Relaxed structures: Fm-3m NaF(100) on Fm-3m PbS(100)

9 cells of NaF(100) on 5 of PbS(100), with [01-1] along [01-3]; the film is strained by −2.5% and −2.5% in the plane and +1.1% along its normal. The learned potential PET-MAD placed the film on the substrate, for up to three pairs of terminations. DFT then relaxed up to 6 Å on each side of the interface, with the rest of the substrate held and the rest of the film rigid, and the same atoms of each slab alone.

The strained slab of Fm-3m NaF(100) alone (72 F and 72 Na atoms), relaxed in r2SCAN+rVV10:
144
Lattice="4.2033 8.4066 0 -8.4066 4.2033 0 0 0 30.24" pbc="T T F"
F 0.723 2.082 7.036
F -2.078 3.483 7.036
F -4.881 4.884 7.036
F 2.125 4.884 7.035
F -0.678 6.285 7.036
F -3.48 7.686 7.035
F 3.526 7.686 7.036
F 0.724 9.087 7.037
F -2.078 10.489 7.036
Na -1.378 1.381 7.053
Na -4.18 2.783 7.054
Na -6.982 4.184 7.053
Na 0.024 4.184 7.052
Na -2.78 5.585 7.052
Na -5.582 6.986 7.052
Na 1.424 6.986 7.052
Na -1.378 8.387 7.052
Na -4.18 9.788 7.051
F -1.378 1.382 9.359
Na 0.723 2.082 9.355
F -4.179 2.783 9.359
Na -2.077 3.485 9.352
F -6.982 4.184 9.359
F 0.024 4.184 9.358
Na -4.88 4.884 9.355
Na 2.126 4.885 9.354
F -2.779 5.586 9.359
Na -0.677 6.286 9.355
F -5.581 6.986 9.359
F 1.425 6.986 9.358
Na -3.48 7.687 9.355
Na 3.526 7.687 9.353
F -1.378 8.387 9.359
Na 0.723 9.088 9.356
F -4.18 9.789 9.358
Na -2.078 10.489 9.355
Na -1.377 1.383 11.668
F 0.725 2.084 11.669
Na -4.178 2.785 11.67
F -2.077 3.485 11.669
Na -6.982 4.185 11.669
Na 0.024 4.186 11.669
F -4.88 4.886 11.669
F 2.126 4.886 11.669
Na -2.778 5.586 11.669
F -0.676 6.287 11.669
Na -5.581 6.988 11.669
Na 1.425 6.987 11.669
F -3.479 7.688 11.669
F 3.527 7.688 11.669
Na -1.377 8.389 11.669
F 0.725 9.089 11.669
Na -4.179 9.79 11.669
F -2.077 10.491 11.669
F -1.376 1.384 13.979
Na 0.725 2.084 13.979
F -4.178 2.785 13.979
Na -2.077 3.485 13.979
F -6.981 4.186 13.979
F 0.025 4.186 13.979
Na -4.879 4.887 13.979
Na 2.127 4.887 13.979
F -2.777 5.587 13.979
Na -0.676 6.288 13.979
F -5.579 6.988 13.979
F 1.426 6.988 13.979
Na -3.478 7.689 13.979
Na 3.528 7.689 13.979
F -1.376 8.389 13.979
Na 0.726 9.09 13.979
F -4.178 9.79 13.979
Na -2.077 10.491 13.979
Na -1.376 1.384 16.277
F 0.725 2.084 16.277
Na -4.178 2.785 16.277
F -2.077 3.485 16.277
Na -6.981 4.186 16.277
Na 0.025 4.186 16.277
F -4.879 4.887 16.277
F 2.127 4.887 16.277
Na -2.777 5.587 16.277
F -0.676 6.288 16.277
Na -5.579 6.988 16.277
Na 1.426 6.988 16.277
F -3.478 7.689 16.277
F 3.528 7.689 16.277
Na -1.376 8.389 16.277
F 0.726 9.09 16.277
Na -4.178 9.79 16.277
F -2.077 10.491 16.277
F -1.376 1.384 18.574
Na 0.725 2.084 18.574
F -4.178 2.785 18.574
Na -2.077 3.485 18.574
F -6.981 4.186 18.574
F 0.025 4.186 18.574
Na -4.879 4.887 18.574
Na 2.127 4.887 18.574
F -2.777 5.587 18.574
Na -0.676 6.288 18.574
F -5.579 6.988 18.574
F 1.426 6.988 18.574
Na -3.478 7.689 18.574
Na 3.528 7.689 18.574
F -1.376 8.389 18.574
Na 0.726 9.09 18.574
F -4.178 9.79 18.574
Na -2.077 10.491 18.574
Na -1.371 1.387 20.888
F 0.732 2.089 20.88
Na -4.173 2.789 20.888
F -2.07 3.49 20.88
Na -6.975 4.19 20.888
Na 0.03 4.19 20.888
F -4.872 4.891 20.88
F 2.133 4.891 20.88
Na -2.772 5.591 20.888
F -0.669 6.292 20.88
Na -5.574 6.992 20.888
Na 1.432 6.992 20.888
F -3.471 7.693 20.88
F 3.534 7.693 20.88
Na -1.371 8.393 20.888
F 0.732 9.094 20.88
Na -4.173 9.794 20.888
F -2.07 10.495 20.88
F -1.376 1.383 23.221
Na 0.725 2.083 23.18
F -4.178 2.784 23.221
Na -2.077 3.484 23.18
F -6.98 4.185 23.221
F 0.025 4.185 23.221
Na -4.879 4.885 23.18
Na 2.126 4.885 23.18
F -2.777 5.586 23.221
Na -0.676 6.286 23.18
F -5.579 6.987 23.221
F 1.426 6.987 23.221
Na -3.478 7.687 23.18
Na 3.527 7.687 23.18
F -1.376 8.388 23.221
Na 0.725 9.088 23.18
F -4.178 9.79 23.221
Na -2.077 10.489 23.18
